Relaxed structures: Fm-3m Cu(100) on Pnma BaCu2S2(100)

13 cells of Cu(100) on 2 of BaCu2S2(100), with [01-2] along [010]; the film is strained by +3.8% and −3.9% in the plane and +0.5% along its normal. The learned potential PET-MAD placed the film on the substrate, for up to three pairs of terminations. DFT then relaxed up to 6 Å on each side of the interface, with the rest of the substrate held and the rest of the film rigid, and the same atoms of each slab alone.

The interface (Ba20Cu131S40), relaxed in r2SCAN+rVV10:
191
Lattice="8.0061 0 0 0 10.3203 0 0 0 48" pbc="T T F"
S 2.999 4.749 6.884
S 7.002 4.749 6.884
Ba 0.996 6.804 7.582
Ba 4.999 6.804 7.582
Ba 3.003 1.928 7.906
Ba 7.006 1.928 7.906
S 0.999 9.922 8.442
S 5.003 9.922 8.442
Cu 2.989 4.747 9.2
Cu 6.992 4.747 9.2
Cu 3.001 9.119 9.346
Cu 7.004 9.119 9.346
S 1.002 3.42 9.882
S 5.005 3.42 9.882
S 3.002 6.901 10.155
S 7.005 6.901 10.155
Cu 1.001 1.106 10.491
Cu 5.004 1.106 10.491
Cu 0.989 5.642 10.761
Cu 4.992 5.642 10.761
S 3.002 0.397 11.423
S 7.005 0.397 11.423
Ba 1 8.5 12.165
Ba 5.003 8.5 12.165
Ba 3.002 3.335 12.361
Ba 7.005 3.335 12.361
S 1.001 5.578 13.124
S 5.004 5.578 13.124
Cu 3.002 0.453 13.815
Cu 7.005 0.453 13.815
Cu 3.002 6.324 14.056
Cu 7.005 6.324 14.056
S 1.001 1.728 14.39
S 5.004 1.728 14.39
S 3.002 8.592 14.746
S 7.005 8.592 14.746
Cu 1.001 3.996 15.081
Cu 5.004 3.996 15.081
Cu 1.001 9.867 15.322
Cu 5.004 9.867 15.322
S 3.002 4.742 16.013
S 7.005 4.742 16.013
Ba 1.001 6.986 16.775
Ba 5.004 6.986 16.775
Ba 3.002 1.825 16.956
Ba 7.005 1.825 16.956
S 1.001 9.902 17.718
S 5.004 9.902 17.718
Cu 3.002 4.707 18.409
Cu 7.005 4.707 18.409
Cu 3.002 9.156 18.65
Cu 7.005 9.156 18.65
S 1.001 3.432 18.985
S 5.004 3.432 18.985
S 3.002 6.888 19.341
S 7.005 6.888 19.341
Cu 1.001 1.164 19.675
Cu 5.004 1.164 19.675
Cu 1.001 5.613 19.916
Cu 5.004 5.613 19.916
S 3.002 0.418 20.607
S 7.005 0.418 20.607
Ba 1.001 8.495 21.37
Ba 5.004 8.495 21.37
Ba 3.002 3.335 21.55
Ba 7.005 3.335 21.55
S 1.001 5.578 22.312
S 5.004 5.578 22.312
Cu 3.002 0.453 23.003
Cu 7.005 0.453 23.003
Cu 3.002 6.324 23.245
Cu 7.005 6.324 23.245
S 1.001 1.728 23.579
S 5.004 1.728 23.579
S 3.002 8.592 23.935
S 7.005 8.592 23.935
Cu 0.985 3.946 24.293
Cu 5 3.967 24.286
Cu 0.983 9.907 24.512
Cu 5.015 9.863 24.509
S 2.986 4.733 25.113
S 7.009 4.705 25.204
Ba 1.016 7.019 25.825
Ba 4.927 6.955 25.913
Ba 3.01 1.84 26.115
Ba 6.929 1.806 26.284
S 0.912 9.94 26.9
S 5.046 9.864 26.937
Cu 7.471 4.703 27.537
S 0.975 3.178 28.246
S 6.723 6.744 28.333
Cu 2.704 4.646 28.419
S 2.912 6.903 28.426
S 4.612 3.008 28.606
Cu 6.564 9.521 28.689
Cu 1.576 0.91 28.805
Cu 5.326 5.061 28.827
Cu 1.241 8.833 28.847
Cu 4.016 10.296 28.852
Cu 0.777 6.34 28.968
Cu 5.719 0.88 30.506
Cu 3.277 1.74 30.484
Cu 0.727 2.526 30.49
Cu 6.265 3.275 30.483
Cu 7.507 8.066 30.532
Cu 0.071 0.095 30.552
Cu 6.94 5.67 30.615
Cu 4.436 6.535 30.613
Cu 5.048 8.896 30.639
Cu 3.84 4.132 30.653
Cu 1.43 4.865 30.738
Cu 2.066 7.34 30.699
Cu 2.581 9.741 30.677
Cu 1.639 0.982 32.338
Cu 7.206 1.734 32.308
Cu 7.79 4.079 32.342
Cu 4.15 0.186 32.387
Cu 4.778 2.519 32.376
Cu 2.32 3.29 32.386
Cu 5.397 4.917 32.373
Cu 2.96 5.697 32.432
Cu 0.449 6.484 32.372
Cu 5.992 7.298 32.386
Cu 3.556 8.112 32.441
Cu 1.04 8.875 32.38
Cu 6.604 9.665 32.385
Cu 0.141 0.152 34.162
Cu 5.705 0.947 34.178
Cu 3.211 1.739 34.181
Cu 0.739 2.531 34.175
Cu 6.3 3.321 34.188
Cu 3.856 4.114 34.191
Cu 1.361 4.895 34.175
Cu 6.923 5.698 34.186
Cu 4.468 6.504 34.211
Cu 1.986 7.283 34.188
Cu 7.533 8.079 34.18
Cu 5.072 8.898 34.204
Cu 2.582 9.691 34.163
Cu 4.145 0.149 35.994
Cu 1.681 0.943 35.994
Cu 7.224 1.736 35.994
Cu 4.761 2.53 35.994
Cu 2.297 3.324 35.994
Cu 7.84 4.118 35.994
Cu 5.377 4.912 35.994
Cu 2.913 5.706 35.994
Cu 0.45 6.5 35.994
Cu 5.992 7.294 35.994
Cu 3.529 8.087 35.994
Cu 1.066 8.881 35.994
Cu 6.608 9.675 35.994
Cu 0.141 0.148 37.756
Cu 5.684 0.942 37.756
Cu 3.22 1.736 37.756
Cu 0.757 2.53 37.756
Cu 6.3 3.324 37.756
Cu 3.836 4.117 37.756
Cu 1.373 4.911 37.756
Cu 6.916 5.705 37.756
Cu 4.452 6.499 37.756
Cu 1.989 7.293 37.756
Cu 7.532 8.087 37.756
Cu 5.068 8.881 37.756
Cu 2.605 9.675 37.756
Cu 4.145 0.145 39.541
Cu 1.681 0.939 39.541
Cu 7.224 1.733 39.541
Cu 4.761 2.527 39.541
Cu 2.297 3.321 39.541
Cu 7.84 4.115 39.541
Cu 5.377 4.908 39.541
Cu 2.913 5.702 39.541
Cu 0.45 6.496 39.541
Cu 5.992 7.29 39.541
Cu 3.529 8.084 39.541
Cu 1.065 8.878 39.541
Cu 6.608 9.672 39.541
Cu 0.142 0.144 41.267
Cu 5.685 0.938 41.267
Cu 3.222 1.732 41.267
Cu 0.758 2.526 41.267
Cu 6.301 3.32 41.267
Cu 3.837 4.114 41.267
Cu 1.374 4.907 41.267
Cu 6.917 5.701 41.267
Cu 4.453 6.495 41.267
Cu 1.99 7.289 41.267
Cu 7.533 8.083 41.267
Cu 5.069 8.877 41.267
Cu 2.606 9.671 41.267

The strained slab of Fm-3m Cu(100) alone (Cu91), relaxed in r2SCAN+rVV10:
91
Lattice="8.0061 0 0 0 10.3203 0 0 0 24" pbc="T T F"
Cu 0.119 0.165 6.651
Cu 5.661 0.958 6.651
Cu 3.198 1.753 6.651
Cu 0.735 2.546 6.651
Cu 6.277 3.34 6.651
Cu 3.814 4.134 6.651
Cu 1.351 4.928 6.651
Cu 6.893 5.721 6.651
Cu 4.43 6.516 6.651
Cu 1.968 7.31 6.651
Cu 7.509 8.103 6.651
Cu 5.045 8.897 6.651
Cu 2.583 9.691 6.651
Cu 4.122 0.165 8.391
Cu 1.658 0.959 8.39
Cu 7.201 1.753 8.39
Cu 4.738 2.546 8.39
Cu 2.274 3.34 8.39
Cu 7.817 4.134 8.39
Cu 5.353 4.928 8.391
Cu 2.89 5.722 8.391
Cu 0.427 6.516 8.39
Cu 5.969 7.31 8.39
Cu 3.506 8.104 8.391
Cu 1.043 8.898 8.39
Cu 6.585 9.691 8.39
Cu 0.118 0.165 10.192
Cu 5.662 0.959 10.192
Cu 3.198 1.753 10.192
Cu 0.734 2.547 10.192
Cu 6.277 3.341 10.192
Cu 3.814 4.135 10.192
Cu 1.35 4.929 10.192
Cu 6.893 5.722 10.192
Cu 4.43 6.516 10.192
Cu 1.966 7.31 10.192
Cu 7.509 8.104 10.192
Cu 5.046 8.898 10.192
Cu 2.582 9.692 10.192
Cu 4.121 0.166 12.002
Cu 1.658 0.96 12.002
Cu 7.201 1.754 12.002
Cu 4.737 2.547 12.002
Cu 2.274 3.341 12.002
Cu 7.816 4.135 12.002
Cu 5.353 4.929 12.002
Cu 2.89 5.723 12.002
Cu 0.426 6.517 12.002
Cu 5.969 7.311 12.002
Cu 3.506 8.104 12.002
Cu 1.042 8.898 12.002
Cu 6.585 9.692 12.002
Cu 0.118 0.165 13.764
Cu 5.66 0.959 13.764
Cu 3.197 1.753 13.764
Cu 0.734 2.547 13.764
Cu 6.276 3.341 13.764
Cu 3.813 4.135 13.764
Cu 1.349 4.928 13.764
Cu 6.892 5.722 13.764
Cu 4.429 6.516 13.764
Cu 1.965 7.31 13.764
Cu 7.508 8.104 13.764
Cu 5.045 8.898 13.764
Cu 2.581 9.692 13.764
Cu 4.121 0.162 15.548
Cu 1.658 0.956 15.548
Cu 7.201 1.75 15.548
Cu 4.737 2.544 15.548
Cu 2.274 3.338 15.548
Cu 7.816 4.132 15.548
Cu 5.353 4.926 15.548
Cu 2.89 5.719 15.548
Cu 0.426 6.513 15.548
Cu 5.969 7.307 15.548
Cu 3.506 8.101 15.548
Cu 1.042 8.895 15.548
Cu 6.585 9.689 15.548
Cu 0.119 0.161 17.274
Cu 5.662 0.955 17.274
Cu 3.198 1.749 17.274
Cu 0.735 2.543 17.274
Cu 6.278 3.337 17.274
Cu 3.814 4.131 17.274
Cu 1.351 4.925 17.274
Cu 6.893 5.718 17.274
Cu 4.43 6.512 17.274
Cu 1.967 7.306 17.274
Cu 7.509 8.1 17.274
Cu 5.046 8.894 17.274
Cu 2.582 9.688 17.274

The interface (Ba20Cu131S40), relaxed in r2SCAN+rVV10:
191
Lattice="8.0061 0 0 0 10.3203 0 0 0 48" pbc="T T F"
Ba 2.999 3.756 6.656
Ba 7.002 3.756 6.656
S 1 5.883 7.128
S 5.003 5.883 7.128
Cu 3 6.907 7.507
Cu 7.003 6.907 7.507
Cu 3.002 0.653 8.065
Cu 7.005 0.653 8.065
S 0.999 1.858 8.135
S 5.002 1.858 8.135
S 3.005 8.803 8.696
S 7.008 8.803 8.696
Cu 0.998 4.135 9.04
Cu 5.001 4.135 9.04
Cu 1.003 9.844 9.281
Cu 5.006 9.844 9.281
S 3.001 4.71 9.995
S 7.004 4.71 9.995
Ba 0.999 7.029 10.577
Ba 5.002 7.029 10.577
Ba 3.001 1.825 10.975
Ba 7.004 1.825 10.975
S 1.001 9.932 11.669
S 5.004 9.932 11.669
Cu 3.002 4.707 12.324
Cu 7.005 4.707 12.324
Cu 3.002 9.156 12.565
Cu 7.005 9.156 12.565
S 1.001 3.432 12.9
S 5.004 3.432 12.9
S 3.002 6.888 13.256
S 7.005 6.888 13.256
Cu 1.001 1.164 13.59
Cu 5.004 1.164 13.59
Cu 1.001 5.613 13.831
Cu 5.004 5.613 13.831
S 3.002 0.418 14.522
S 7.005 0.418 14.522
Ba 1.001 8.495 15.285
Ba 5.004 8.495 15.285
Ba 3.002 3.335 15.465
Ba 7.005 3.335 15.465
S 1.001 5.578 16.227
S 5.004 5.578 16.227
Cu 3.002 0.453 16.918
Cu 7.005 0.453 16.918
Cu 3.002 6.324 17.16
Cu 7.005 6.324 17.16
S 1.001 1.728 17.494
S 5.004 1.728 17.494
S 3.002 8.592 17.85
S 7.005 8.592 17.85
Cu 1.001 3.996 18.184
Cu 5.004 3.996 18.184
Cu 1.001 9.867 18.425
Cu 5.004 9.867 18.425
S 3.002 4.742 19.117
S 7.005 4.742 19.117
Ba 1.001 6.986 19.879
Ba 5.004 6.986 19.879
Ba 3.002 1.825 20.059
Ba 7.005 1.825 20.059
S 1.001 9.902 20.821
S 5.004 9.902 20.821
Cu 3.002 4.707 21.513
Cu 7.005 4.707 21.513
Cu 3.002 9.156 21.754
Cu 7.005 9.156 21.754
S 1.001 3.432 22.088
S 5.004 3.432 22.088
S 3.002 6.888 22.444
S 7.005 6.888 22.444
Cu 1.001 1.164 22.778
Cu 5.004 1.164 22.778
Cu 1.001 5.613 23.02
Cu 5.004 5.613 23.02
S 3.003 0.428 23.543
S 7.002 0.41 23.585
Ba 1.022 8.637 24.431
Ba 4.972 8.631 24.433
Ba 6.992 2.94 25.118
Ba 2.984 2.896 25.18
S 0.996 5.23 25.296
S 4.985 5.234 25.306
Cu 6.994 6.214 25.362
Cu 2.99 6.202 25.478
S 7.015 8.088 26.689
S 2.976 8.1 26.773
Cu 6.968 10.319 26.828
S 0.989 1.037 27.015
S 4.963 1.085 27.047
Cu 2.98 10.316 27.208
Ba 0.966 6.321 28.146
Ba 5.01 6.414 28.141
Cu 4.962 2.892 28.517
S 2.951 3.911 28.697
S 6.992 3.894 28.717
Cu 0.964 2.403 28.84
Cu 0.418 10.143 28.934
Cu 5.87 0.468 29.038
Cu 1.96 0.472 30.702
Cu 7.51 1.256 30.725
Cu 2.629 2.801 30.693
Cu 5.678 4.364 30.711
Cu 3.112 5.224 30.715
Cu 6.862 9.177 30.663
Cu 5.034 1.956 30.827
Cu 0.13 3.685 30.766
Cu 1.289 8.449 30.751
Cu 4.37 9.928 30.764
Cu 3.741 7.593 30.869
Cu 6.267 6.815 30.953
Cu 0.675 6.087 31.053
Cu 5.958 0.434 32.54
Cu 3.449 1.249 32.545
Cu 1.041 2.068 32.498
Cu 4.13 3.599 32.535
Cu 4.676 5.946 32.53
Cu 0.398 10.016 32.546
Cu 6.587 2.804 32.571
Cu 1.658 4.41 32.581
Cu 7.13 5.176 32.623
Cu 2.283 6.807 32.61
Cu 7.78 7.67 32.623
Cu 5.316 8.403 32.564
Cu 2.832 9.21 32.552
Cu 7.505 1.247 34.347
Cu 1.933 0.464 34.363
Cu 5.022 2.022 34.361
Cu 2.563 2.832 34.36
Cu 0.103 3.619 34.377
Cu 5.621 4.406 34.39
Cu 3.178 5.208 34.379
Cu 0.7 6.016 34.37
Cu 6.223 6.797 34.361
Cu 3.799 7.598 34.367
Cu 1.337 8.402 34.371
Cu 6.853 9.198 34.362
Cu 4.39 9.981 34.352
Cu 5.942 0.451 36.174
Cu 3.479 1.245 36.174
Cu 1.015 2.039 36.174
Cu 6.558 2.833 36.174
Cu 4.095 3.627 36.174
Cu 1.631 4.421 36.174
Cu 7.174 5.214 36.174
Cu 4.71 6.008 36.174
Cu 2.247 6.802 36.174
Cu 7.79 7.596 36.174
Cu 5.326 8.39 36.174
Cu 2.863 9.184 36.174
Cu 0.4 9.978 36.174
Cu 1.939 0.451 37.937
Cu 7.481 1.244 37.937
Cu 5.018 2.038 37.937
Cu 2.554 2.832 37.937
Cu 0.091 3.626 37.937
Cu 5.634 4.42 37.937
Cu 3.17 5.214 37.937
Cu 0.707 6.008 37.937
Cu 6.25 6.801 37.937
Cu 3.786 7.595 37.937
Cu 1.323 8.389 37.937
Cu 6.865 9.183 37.937
Cu 4.402 9.977 37.937
Cu 5.942 0.448 39.721
Cu 3.479 1.242 39.721
Cu 1.015 2.035 39.721
Cu 6.558 2.829 39.721
Cu 4.095 3.623 39.721
Cu 1.631 4.417 39.721
Cu 7.174 5.211 39.721
Cu 4.71 6.005 39.721
Cu 2.247 6.799 39.721
Cu 7.79 7.593 39.721
Cu 5.326 8.386 39.721
Cu 2.863 9.18 39.721
Cu 0.4 9.974 39.721
Cu 1.94 0.447 41.447
Cu 7.482 1.241 41.447
Cu 5.019 2.034 41.447
Cu 2.556 2.828 41.447
Cu 0.092 3.622 41.447
Cu 5.635 4.416 41.447
Cu 3.171 5.21 41.447
Cu 0.708 6.004 41.447
Cu 6.251 6.798 41.447
Cu 3.787 7.591 41.447
Cu 1.324 8.385 41.447
Cu 6.867 9.179 41.447
Cu 4.403 9.973 41.447

The interface (Ba20Cu131S40), relaxed in r2SCAN+rVV10:
191
Lattice="8.0061 0 0 0 10.3203 0 0 0 48" pbc="T T F"
Cu 3 0.571 6.758
Cu 7.003 0.571 6.758
S 1 1.627 6.988
S 5.003 1.627 6.988
Cu 2.996 6.444 7.165
Cu 6.999 6.444 7.165
S 3.004 8.588 7.359
S 7.007 8.588 7.359
Cu 1.001 3.749 7.774
Cu 5.004 3.749 7.774
Cu 1.001 9.752 7.932
Cu 5.004 9.752 7.932
S 3.003 4.676 8.425
S 7.006 4.676 8.425
Ba 0.996 6.991 9.495
Ba 4.999 6.991 9.495
Ba 3.001 1.757 9.611
Ba 7.005 1.757 9.611
S 1 9.885 10.392
S 5.003 9.885 10.392
Cu 3.001 4.66 11.051
Cu 7.004 4.66 11.051
Cu 3.001 9.134 11.287
Cu 7.004 9.134 11.287
S 1.001 3.432 11.609
S 5.004 3.432 11.609
S 3.002 6.888 11.965
S 7.005 6.888 11.965
Cu 1.001 1.164 12.299
Cu 5.004 1.164 12.299
Cu 1.001 5.613 12.54
Cu 5.004 5.613 12.54
S 3.002 0.418 13.232
S 7.005 0.418 13.232
Ba 1.001 8.495 13.994
Ba 5.004 8.495 13.994
Ba 3.002 3.335 14.174
Ba 7.005 3.335 14.174
S 1.001 5.578 14.936
S 5.004 5.578 14.936
Cu 3.002 0.453 15.628
Cu 7.005 0.453 15.628
Cu 3.002 6.324 15.869
Cu 7.005 6.324 15.869
S 1.001 1.728 16.203
S 5.004 1.728 16.203
S 3.002 8.592 16.559
S 7.005 8.592 16.559
Cu 1.001 3.996 16.893
Cu 5.004 3.996 16.893
Cu 1.001 9.867 17.135
Cu 5.004 9.867 17.135
S 3.002 4.742 17.826
S 7.005 4.742 17.826
Ba 1.001 6.986 18.588
Ba 5.004 6.986 18.588
Ba 3.002 1.825 18.768
Ba 7.005 1.825 18.768
S 1.001 9.902 19.531
S 5.004 9.902 19.531
Cu 3.002 4.707 20.222
Cu 7.005 4.707 20.222
Cu 3.002 9.156 20.463
Cu 7.005 9.156 20.463
S 1.001 3.432 20.797
S 5.004 3.432 20.797
S 3.002 6.888 21.153
S 7.005 6.888 21.153
Cu 1.001 1.164 21.488
Cu 5.004 1.164 21.488
Cu 1.001 5.613 21.729
Cu 5.004 5.613 21.729
S 3.002 0.418 22.42
S 7.005 0.418 22.42
Ba 1.003 8.49 23.18
Ba 5.008 8.49 23.183
Ba 3.002 3.341 23.366
Ba 7.013 3.34 23.366
S 1.005 5.589 24.071
S 5.009 5.587 24.083
Cu 3.006 0.422 24.798
Cu 7.016 0.424 24.808
Cu 2.999 6.309 25.066
Cu 7.018 6.309 25.063
S 1.004 1.686 25.382
S 5.013 1.665 25.376
S 3.013 8.57 25.773
S 7.018 8.569 25.775
Cu 5.011 3.954 26.028
Cu 1.006 3.937 26.082
Cu 1.019 9.836 26.34
Cu 5.018 9.789 26.366
S 2.999 4.727 26.891
S 7.021 4.724 26.895
Ba 5.01 6.84 27.767
Ba 1.009 6.936 27.789
Ba 3.063 1.833 27.862
Ba 6.962 1.839 27.904
S 0.988 10.045 28.696
S 5.045 9.775 28.758
Cu 6.688 9.781 30.535
Cu 1.589 1.079 30.647
Cu 1.154 8.912 30.648
Cu 4.172 0.341 30.669
Cu 2.325 3.465 30.721
Cu 7.884 4.228 30.708
Cu 5.435 5.043 30.721
Cu 2.966 5.842 30.692
Cu 3.661 8.205 30.663
Cu 4.803 2.716 30.765
Cu 0.493 6.569 30.815
Cu 6.124 7.37 30.78
Cu 7.205 1.911 30.893
Cu 3.228 1.838 32.42
Cu 2.077 7.445 32.444
Cu 2.66 9.805 32.445
Cu 0.146 0.248 32.478
Cu 5.69 1.047 32.509
Cu 0.827 2.645 32.496
Cu 6.33 3.472 32.533
Cu 3.869 4.257 32.486
Cu 1.435 5.031 32.493
Cu 6.959 5.816 32.525
Cu 4.502 6.64 32.466
Cu 7.607 8.236 32.479
Cu 5.155 9.015 32.47
Cu 4.173 0.273 34.288
Cu 1.722 1.065 34.274
Cu 7.265 1.862 34.286
Cu 4.775 2.651 34.273
Cu 2.354 3.446 34.283
Cu 7.901 4.24 34.289
Cu 5.405 5.042 34.291
Cu 2.958 5.844 34.276
Cu 0.518 6.634 34.27
Cu 6.053 7.417 34.281
Cu 3.588 8.214 34.276
Cu 1.131 9.009 34.281
Cu 6.653 9.798 34.307
Cu 0.189 0.275 36.092
Cu 5.732 1.069 36.092
Cu 3.268 1.863 36.092
Cu 0.805 2.656 36.092
Cu 6.348 3.45 36.092
Cu 3.884 4.244 36.092
Cu 1.421 5.038 36.092
Cu 6.963 5.832 36.092
Cu 4.5 6.626 36.092
Cu 2.037 7.42 36.092
Cu 7.579 8.214 36.092
Cu 5.116 9.007 36.092
Cu 2.652 9.801 36.092
Cu 4.191 0.274 37.855
Cu 1.728 1.068 37.855
Cu 7.271 1.862 37.855
Cu 4.807 2.656 37.855
Cu 2.344 3.45 37.855
Cu 7.887 4.244 37.855
Cu 5.423 5.037 37.855
Cu 2.96 5.831 37.855
Cu 0.496 6.625 37.855
Cu 6.039 7.419 37.855
Cu 3.576 8.213 37.855
Cu 1.112 9.007 37.855
Cu 6.655 9.801 37.855
Cu 0.189 0.271 39.639
Cu 5.732 1.065 39.639
Cu 3.268 1.859 39.639
Cu 0.805 2.653 39.639
Cu 6.347 3.447 39.639
Cu 3.884 4.241 39.639
Cu 1.421 5.035 39.639
Cu 6.963 5.828 39.639
Cu 4.5 6.622 39.639
Cu 2.037 7.416 39.639
Cu 7.579 8.21 39.639
Cu 5.116 9.004 39.639
Cu 2.652 9.798 39.639
Cu 4.193 0.27 41.365
Cu 1.729 1.064 41.365
Cu 7.272 1.858 41.365
Cu 4.809 2.652 41.365
Cu 2.345 3.446 41.365
Cu 7.888 4.24 41.365
Cu 5.424 5.034 41.365
Cu 2.961 5.827 41.365
Cu 0.497 6.621 41.365
Cu 6.04 7.415 41.365
Cu 3.577 8.209 41.365
Cu 1.113 9.003 41.365
Cu 6.656 9.797 41.365
